Relaxed structures: amorphous Zr58Y42 oxynitride with 42% N

A learned potential made each cell by melting and quenching, and DFT then relaxed it at 0 K.

A cell of the glass, with its volume free (N25O34Y17Zr23), relaxed in r2SCAN+rVV10:
99
Lattice="11.1863 0 0 0 11.1863 0 0 0 11.1863" pbc="T T T"
N 3.849 1.083 0.227
O 6.624 1.764 0.194
Y 8.312 7.115 0.325
Y 1.478 7.099 0.392
Zr 4.311 5.433 0.473
Zr 10.412 4.506 0.599
N 6.043 7.263 0.582
O 3.639 9.241 0.634
Zr 10.851 9.993 0.619
N 0.969 0.37 0.741
N 2.615 4.347 0.673
Zr 7.183 3.701 0.927
O 6.468 10.292 0.901
Zr 2.162 2.36 1.066
N 9.124 0.131 1.317
O 9.466 8.547 1.567
Zr 5.252 0.862 1.83
O 1.008 8.77 1.776
N 5.723 4.798 2.01
N 11.117 5.927 2.132
O 3.364 6.674 2.147
Y 10.545 1.73 2.211
N 9.152 3.611 2.191
O 4.029 2.389 2.532
Zr 8.297 10.022 2.614
O 6.638 2.384 2.708
O 7.954 6.555 2.732
Zr 5.926 6.751 2.714
Y 3.136 8.865 2.843
N 1.313 2.708 2.93
Y 1.901 4.929 2.966
Zr 10.898 8.182 3.309
N 4.078 10.972 3.259
Zr 9.439 5.365 3.414
Zr 5.205 3.679 3.75
O 7.051 0.119 3.75
N 5.464 8.578 3.816
N 9.849 9.869 3.869
Y 2.767 1.416 4.237
Zr 7.999 2.167 4.338
O 1.463 8.351 4.308
O 10.066 1.767 4.388
N 5.313 5.701 4.627
O 10.299 6.796 4.666
Zr 5.457 10.545 4.758
O 8.914 4.186 5.041
N 3.538 3.411 5.08
O 1.412 5.108 5.14
N 6.417 2.993 5.398
Zr 5.505 7.623 5.669
O 1.191 1.049 5.804
Y 0.242 3.173 5.755
Y 10.066 11.061 5.78
O 8.287 1.063 6.084
Zr 7.165 4.912 6.089
Zr 3.513 5.271 6.065
Y 0.898 7.075 6.101
O 3.567 7.387 6.185
N 4.012 0.344 6.318
N 6.06 9.503 6.539
N 7.167 6.906 6.645
Y 4.617 2.549 6.906
O 9.125 9.442 7.088
O 5.084 4.856 7.293
O 1.555 9.016 7.342
Zr 2.017 11.016 7.344
O 2.262 5.784 7.662
O 10.698 7.026 7.703
Zr 7.561 8.534 7.821
O 11.105 11.111 7.776
Y 7.903 2.192 7.861
N 7.864 4.381 7.879
N 11.145 3.48 7.972
Zr 5.236 10.744 7.98
Y 3.245 7.768 8.408
N 5.871 1.494 8.482
Y 10.749 9.029 8.557
Y 9.768 5.363 8.652
O 3.446 3.062 8.788
O 5.436 7.694 8.932
O 1.942 0.735 9.124
Y 6.457 5.681 9.062
N 3.755 9.926 9.081
O 8.284 7.257 9.324
Y 11.07 1.639 9.351
Y 1.799 4.443 9.358
O 6.769 9.976 9.418
O 8.883 1.433 9.603
Zr 4.875 2.372 10.067
O 9.513 9.926 10.225
O 0.158 5.813 10.342
O 3.157 6.565 10.258
O 0.985 9.039 10.362
N 5.609 4.223 10.569
Zr 7.933 0.084 10.74
Zr 2.581 10.71 10.711
Zr 5.371 8.9 10.757
N 8.532 4.934 10.933
N 0.311 2.917 11.177

A cell of the glass, with its volume free (N24O34Y16Zr23), relaxed in r2SCAN+rVV10:
97
Lattice="11.1472 0 0 0 11.1472 0 0 0 11.1472" pbc="T T T"
O 10.124 2.789 0.197
N 2.91 6.955 0.207
O 10.655 11.056 0.182
N 5.539 7.955 0.354
N 11.11 6.396 0.484
Y 4 1.276 0.818
Y 6.628 9.925 0.914
Zr 6.986 4.174 1.178
Zr 4.641 6.247 1.205
N 2.313 9.495 1.154
Zr 8.936 1.263 1.252
N 1.7 1.427 1.331
Zr 10.014 4.801 1.268
Zr 1.488 7.592 1.547
Y 9.395 7.801 1.492
O 5.541 2.585 1.99
O 3.281 4.476 2.079
Zr 0.856 10.783 2.079
N 4.93 10.852 2.145
O 8.544 3.139 2.243
O 7.795 8.811 2.521
O 7.538 0.561 2.605
O 11.009 8.832 2.589
N 5.962 5.442 2.683
O 10.152 0.602 2.775
O 0.089 4.395 2.834
N 8.978 6.026 2.808
Y 1.793 3.136 2.873
Zr 3.785 9.596 3.227
Zr 4.75 3.933 3.443
N 2.391 7.557 3.406
Zr 5.638 0.911 3.672
O 3.585 2.072 3.753
N 1.875 10.485 3.829
Zr 7.107 7.014 3.881
Y 8.837 10.213 3.932
N 5.267 8.13 3.99
Y 8.327 2.607 4.38
Zr 10.372 5.537 4.418
Zr 3.819 6.837 4.696
O 6.154 2.846 4.751
N 4.553 10.754 4.824
Zr 1.117 8.746 4.859
N 3.673 4.79 5.087
O 7.262 0.254 5.182
N 7.96 8.448 5.258
Y 2.729 0.755 5.416
O 0.616 4.273 5.367
N 9.082 4.384 5.485
O 6.449 5.876 5.549
O 10.467 9.961 5.491
N 10.897 7.176 5.661
Y 5.988 9.425 5.833
O 9.393 1.643 6.16
N 2.652 7.662 6.158
O 1.121 1.86 6.613
Y 5.087 4.024 6.569
Zr 9.494 8.423 6.647
O 1.74 10.14 6.607
Y 1.904 5.458 6.668
Zr 10.561 3.339 6.832
Zr 7.992 5.517 7.03
O 3.938 1.806 7.086
Zr 7.665 0.772 7.192
Y 11.069 0.148 7.319
O 6.071 10.726 7.63
O 8.859 10.507 7.9
O 0.945 4.045 8.024
N 8.455 7.208 8.005
Zr 1.751 8.549 7.952
O 7.231 2.44 8.195
N 3.593 4.414 8.248
N 9.48 4.555 8.25
Zr 2.424 2.642 8.291
O 6.463 5.083 8.266
O 1.274 6.64 8.581
N 10.946 9.056 8.552
Y 4.231 0.089 8.653
O 10.203 1.816 8.842
O 3.375 9.153 8.942
O 1.698 0.725 9.099
Y 10.227 6.663 9.412
Y 5.544 3.469 9.525
Zr 8.836 3.216 9.61
O 4.069 1.947 9.836
Zr 9.464 9.98 9.881
Y 2.271 5.297 9.986
Y 6.979 6.702 9.985
O 1.734 3.248 10.313
Zr 0.655 1.606 10.634
N 8.653 8.341 10.603
O 4.849 10.672 10.666
O 7.213 2.684 10.902
Zr 3.756 8.885 10.923
O 8.086 0.061 10.981
N 5.511 5.06 11.042
N 8.446 5.145 10.977

A cell of the glass, with its volume free (N25O34Y17Zr23), relaxed in r2SCAN+rVV10:
99
Lattice="11.2385 0 0 0 11.2385 0 0 0 11.2385" pbc="T T T"
O 8.808 2.291 0.182
O 6.557 4.899 0.195
O 1.005 8.239 0.228
Y 2.073 1.865 0.365
O 7.179 10.676 0.382
Zr 7.949 6.334 0.744
Y 3.066 9.049 0.66
Zr 2.697 5.467 0.836
N 9.389 8.204 0.847
Zr 10.875 6.874 1.005
O 3.983 1.362 1.326
Y 11.205 10.062 1.264
Y 5.31 3.291 1.422
Y 10.279 3.648 1.367
Zr 8.316 0.785 1.567
O 4.749 10.068 1.568
Y 6.58 8.949 1.67
O 0.893 5.028 2.078
O 0.753 2.054 2.348
O 3.253 7.338 2.318
N 3.644 4.529 2.358
N 6.538 1.537 2.45
N 9.387 5.646 2.521
O 6.718 6.921 2.466
O 1.957 9.989 2.474
O 9.069 2.461 2.789
N 9.78 11.066 2.851
Zr 4.96 0.397 3.011
N 0.091 7.727 3.058
O 6.493 4.489 3.209
Y 4.793 6.004 3.417
O 6.764 10.219 3.401
Zr 1.99 8.341 3.512
Y 2.135 3.404 3.554
Zr 10.532 1.476 3.889
O 4.057 2.172 3.885
Zr 11.077 5.745 3.865
Zr 7.912 5.986 4.017
Y 7.323 2.768 4.207
Y 9.498 9.164 4.158
O 11.098 3.652 4.387
N 7.629 7.91 4.967
N 4.742 11.162 5.068
O 1.46 5.739 5.307
O 9.808 6.114 5.367
N 2.756 8.292 5.416
Zr 6.622 9.782 5.421
O 0.161 0.568 5.475
O 9.105 2.128 5.524
N 4.645 5.56 5.566
O 2.295 2.913 5.679
N 7.748 4.693 5.724
Zr 4.143 1.863 5.883
N 10.667 8.795 5.955
N 8.364 10.623 6.121
O 6.149 2.346 6.228
Y 9.894 3.998 6.341
Zr 3.515 10.03 6.291
Zr 0.971 7.71 6.572
Zr 6.021 4.614 6.807
Zr 4.561 7.2 6.782
Zr 1.086 1.579 6.925
N 5.226 9.193 6.884
Zr 2.181 4.695 6.958
Y 8.406 7.187 6.97
N 2.906 0.616 7.228
Y 7.903 1.381 7.24
Zr 10.062 10.195 7.332
O 4.008 3.497 7.438
N 0.678 3.481 7.741
N 6.281 6.558 7.682
N 0.409 6.15 8.027
N 1.759 9.051 7.998
O 3.257 6.247 8.067
N 0.195 0.407 8.435
O 9.269 8.652 8.401
N 9.095 3.018 8.604
O 8.707 0.1 8.825
O 6.141 4.258 8.886
Zr 2.178 10.821 9.103
Zr 4.455 2.997 9.428
Zr 11.004 4.606 9.425
Y 1.826 7.284 9.472
O 3.353 1.31 9.823
Zr 10.098 1.333 9.776
Y 5.485 6.315 9.877
O 3.786 9.868 10.032
Zr 7.682 3.553 10.151
Y 8.465 9.379 10.297
N 6.085 2.18 10.456
O 0.183 2.844 10.686
O 0.922 5.669 10.784
N 3.517 3.995 10.884
N 9.413 5.149 10.885
O 3.583 6.988 10.916
N 6.893 7.725 10.874
Y 5.133 0.208 10.959
O 1.488 11.03 11.103
O 9.814 11.13 11.237

A cell of the glass, with its volume free (N25O34Y17Zr23), relaxed in r2SCAN+rVV10:
99
Lattice="11.2353 0 0 0 11.2353 0 0 0 11.2353" pbc="T T T"
O 2.242 0.581 0.111
Zr 9.14 3.091 0.149
Zr 9.193 6.322 0.067
N 2.136 9.004 0.162
Y 3.884 2.021 0.47
Zr 5.81 10.226 0.687
Zr 1.006 4.301 0.844
Y 0.402 1.188 1.182
N 9.527 1.313 1.166
O 10.132 4.714 1.211
Zr 3.403 7.138 1.218
O 7.36 6.135 1.301
N 1.439 6.268 1.314
N 7.803 10.338 1.326
Zr 5.984 4.259 1.359
N 5.168 8.457 1.529
O 9.968 7.577 1.642
N 7.739 3.314 1.762
Zr 2.641 10.188 1.8
N 4.368 0.077 1.956
N 4.689 5.763 2.167
N 1.465 3.006 2.274
N 4.777 2.91 2.49
Zr 9.086 9.149 2.69
Y 8.081 1.286 2.765
O 2.432 8.41 2.875
N 1.315 0.09 3
Zr 0.534 7.112 3.105
Y 6.366 7.101 3.077
Y 8.985 4.585 3.197
Zr 4.807 1.17 3.661
O 9.321 10.958 3.789
Y 4.057 4.636 3.963
Zr 1.83 2.092 4.142
O 10.477 5.903 4.083
N 7.881 8.49 4.122
N 10.809 8.672 4.103
N 6.594 0.702 4.408
Zr 11.201 10.733 4.438
O 8.938 2.818 4.521
O 7.768 5.792 4.555
Y 3.524 8.011 4.701
O 1.838 6.635 4.918
O 5.06 6.509 4.986
N 3.413 1.155 5.294
N 0.397 1.497 5.328
O 5.435 3.554 5.341
O 2.444 3.828 5.253
Zr 9.213 7.166 5.38
Y 7.663 10.306 5.542
Y 7.119 2.297 5.912
Zr 10.117 2.463 6.207
N 3.024 9.216 6.38
O 0.498 10.263 6.354
Y 6.432 5.584 6.572
N 9.058 0.789 6.743
Zr 1.381 5.135 6.661
O 10.857 6.385 6.707
Y 0.933 8.154 6.728
O 9.223 9.094 6.713
Zr 4.019 2.714 6.857
Zr 2.425 11.155 6.869
O 8.11 3.833 7.248
N 8.293 6.7 7.223
O 6.324 9.801 7.295
O 5.988 1.571 7.636
N 11.052 3.811 7.552
O 2.568 3.851 7.816
Zr 10.161 10.672 7.793
O 5.251 4.19 7.933
N 2.256 6.545 7.953
N 3.386 1.323 8.164
Zr 9.506 5.232 8.22
O 5.896 7.037 8.347
Y 4.04 8.17 8.3
Zr 7.61 8.476 8.331
O 0.68 0.508 8.402
O 0.595 8.93 8.807
O 3.287 10.175 8.821
Zr 5.172 11.192 8.781
Y 1.243 2.559 9.004
O 8.782 10.089 9.142
Y 6.844 3.107 9.161
Y 3.771 4.929 9.36
O 10.652 6.147 9.853
N 8.401 4.629 10.034
N 5.855 9.416 9.96
Zr 1.523 10.359 10.031
O 8.262 1.667 10.06
Y 1.305 7.21 10.068
O 8.142 7.592 10.152
N 3.773 6.874 10.449
O 5.377 0.84 10.566
O 2.473 3.681 10.671
O 11.203 2.865 10.83
O 5.304 3.76 10.767
Y 6.028 7.288 10.785
O 10.909 10.8 10.892
Zr 8.917 11.174 10.973

A cell of the glass, with its volume free (N24O34Y16Zr23), relaxed in r2SCAN+rVV10:
97
Lattice="10.9437 0 0 0 10.9437 0 0 0 10.9437" pbc="T T T"
O 0.496 5.308 0.094
Zr 4.308 4.654 0.203
O 5.614 0.291 0.26
Y 10.281 3.2 0.337
N 2.906 0.467 0.722
O 0.322 1.195 0.836
Zr 1.253 7.494 0.757
O 7.967 7.346 0.91
Y 7.25 1.624 1.032
N 3.123 6.473 0.971
N 5.221 8.466 1.386
N 3.228 3.18 1.523
Y 7.448 5.131 1.565
N 0.813 9.272 1.657
O 7.82 10.387 1.657
O 8.556 3.212 1.861
Zr 4.699 10.494 2.019
Zr 1.926 1.508 2.236
Y 1.705 4.858 2.323
N 5.305 4.999 2.265
Zr 9.861 10.39 2.29
O 0.408 3.193 2.432
O 0.418 6.649 2.458
Zr 7.261 8.446 2.572
Zr 4.439 6.934 2.701
N 5.635 1.635 2.811
Zr 4.557 3.37 3.267
O 3.151 10.862 3.304
O 8.581 5.495 3.41
O 0.514 0.274 3.473
N 9.228 8.727 3.481
N 5.978 9.86 3.712
Y 9.574 3.205 3.787
N 6.238 7.242 3.846
Y 1.617 9.226 3.874
N 9.003 0.823 3.975
Zr 6.885 0.642 4.113
O 2.726 2.452 4.069
Zr 10.118 6.685 4.199
N 3.401 7.932 4.167
O 2.76 5.111 4.265
O 10.848 4.818 4.952
Y 6.985 5.623 5.156
O 0.73 7.608 5.234
O 5.386 3.913 5.344
Zr 5.159 8.499 5.342
Zr 10.692 0.486 5.419
Y 3.584 0.784 5.37
O 8.152 3.699 5.355
Zr 1.747 3.679 5.536
Zr 8.396 8.999 5.577
O 1.638 10.569 5.797
N 5.989 0.977 5.902
O 10.872 2.448 5.856
Zr 2.66 6.744 5.89
N 8.913 7.039 5.949
Zr 6.708 2.753 6.48
N 4.722 6.69 6.487
N 6.685 8.948 6.642
O 4.047 9.879 6.641
N 2.811 2.388 6.745
N 9.722 10.099 6.679
Y 9.659 4.282 6.992
N 2.127 5.077 7.079
O 1.918 7.98 7.498
O 7.218 4.956 7.63
Y 10.601 7.976 7.556
Y 4.326 4.542 7.696
O 8.413 2.542 7.752
Y 5.797 10.695 7.895
Zr 2.521 9.778 8.045
Y 6.567 7.159 8.073
O 5.688 2.773 8.217
O 10.472 5.878 8.335
Zr 2.01 1.963 8.489
N 0.978 0.045 8.714
Y 9.537 0.772 8.749
O 3.754 0.614 8.881
N 0.249 3.153 8.884
O 7.585 0 8.994
O 8.486 7.947 8.982
Zr 1.256 4.851 9.069
O 5.689 8.838 9.343
Zr 7.307 3.525 9.382
N 3.073 3.551 9.599
N 5.005 6.001 9.648
O 0.263 8.032 10.042
O 2.695 8.958 10.063
O 8.604 2.144 10.311
Y 9.494 6.642 10.294
O 8.481 4.774 10.522
Zr 4.357 7.824 10.505
Y 7.637 9.443 10.461
Zr 4.192 1.678 10.638
O 9.776 10.339 10.798
Zr 0.972 10.4 10.807
N 5.93 3.208 10.938

A cell of the glass, with its volume free (N25O34Y17Zr23), relaxed in r2SCAN+rVV10:
99
Lattice="11.2104 0 0 0 11.2104 0 0 0 11.2104" pbc="T T T"
O 5.845 2.567 0.076
Y 4.57 4.478 0.174
O 10.028 10.924 0.371
N 9.268 6.09 0.54
N 7.13 8.226 0.532
Y 2.673 7.179 0.689
Zr 10.825 7.362 1.029
O 0.52 3.266 1.111
Zr 8.379 9.835 1.132
O 6.603 5.251 1.193
Zr 6.091 0.895 1.349
Zr 2.896 1.135 1.279
Zr 10.833 1.358 1.269
Y 5.285 9.089 1.934
O 3.78 5.528 2.02
O 0.933 6.308 1.967
Zr 7.815 6.763 1.97
O 3.615 2.813 2.32
N 9.483 8.275 2.345
O 3.277 8.431 2.506
N 7.107 10.541 2.469
N 4.253 0.112 2.628
N 1.293 0.578 2.593
Y 1.79 4.339 2.724
O 9.715 1.623 3.019
Y 5.944 4.313 2.989
N 6.311 2.084 3.18
O 6.145 7.473 3.241
O 7.942 5.362 3.663
Y 2.583 10.043 3.881
Zr 4.447 1.686 3.979
Y 3.872 6.779 3.959
O 0.125 3.662 4.051
Y 7.983 0.495 4.206
Y 0.354 1.422 4.362
Y 9.181 3.695 4.466
O 2.074 5.773 4.511
Y 10.213 8.658 4.476
O 2.447 2.61 4.844
N 5.302 5.273 4.858
O 1.059 8.824 4.962
Zr 6.989 6.654 5.202
O 9.949 10.739 5.198
O 3.82 8.655 5.255
O 3.841 0.08 5.426
O 8.059 2.202 5.616
O 6.604 11.091 5.826
Y 1.214 4.471 5.913
N 8.947 7.4 5.86
O 1.227 0.52 6.118
O 4.939 2.409 6.053
O 6.369 8.398 6.16
N 10.171 4.115 6.459
Zr 5.006 9.849 6.491
Zr 2.898 1.556 6.645
Zr 5.179 4.525 6.747
Y 2.177 7.899 6.663
N 7.139 5.42 6.897
Zr 6.746 1.542 7.078
Zr 9.198 5.778 7.287
Zr 10.959 10.704 7.257
N 3.635 5.745 7.4
Zr 8.09 8.648 7.526
O 2.231 3.252 7.611
N 0.765 6.34 7.66
O 3.86 8.985 8.038
N 0.96 9.262 8.122
Zr 9.998 2.995 8.176
N 9.095 10.282 8.175
O 5.658 0.055 8.26
O 5.652 2.912 8.437
N 8.192 1.921 8.526
N 2.965 0.754 8.587
N 10.958 1.073 8.584
N 9.268 7.381 8.752
Zr 1.986 5.089 8.876
N 6.712 8.093 8.92
Y 4.689 6.988 8.982
Zr 0.047 7.647 9.084
N 9.074 4.66 9.226
N 0.428 3.679 9.374
Zr 1.457 1.914 9.5
Zr 9.057 0.444 9.73
Zr 4.615 1.493 9.65
O 6.138 5.426 9.835
Y 2.486 9.949 9.77
Y 7.332 3.446 9.907
Y 5.931 9.794 10.035
Zr 7.756 6.711 10.098
N 3.264 5.809 10.276
O 0.481 6.089 10.461
O 3.194 2.682 10.642
O 4.118 8.545 10.842
Zr 10.466 4.401 10.925
O 9.506 2.429 11.045
O 0.959 8.521 10.993
N 7.385 11.207 10.975
O 1.379 0.629 11.088
N 4.46 0.095 11.192
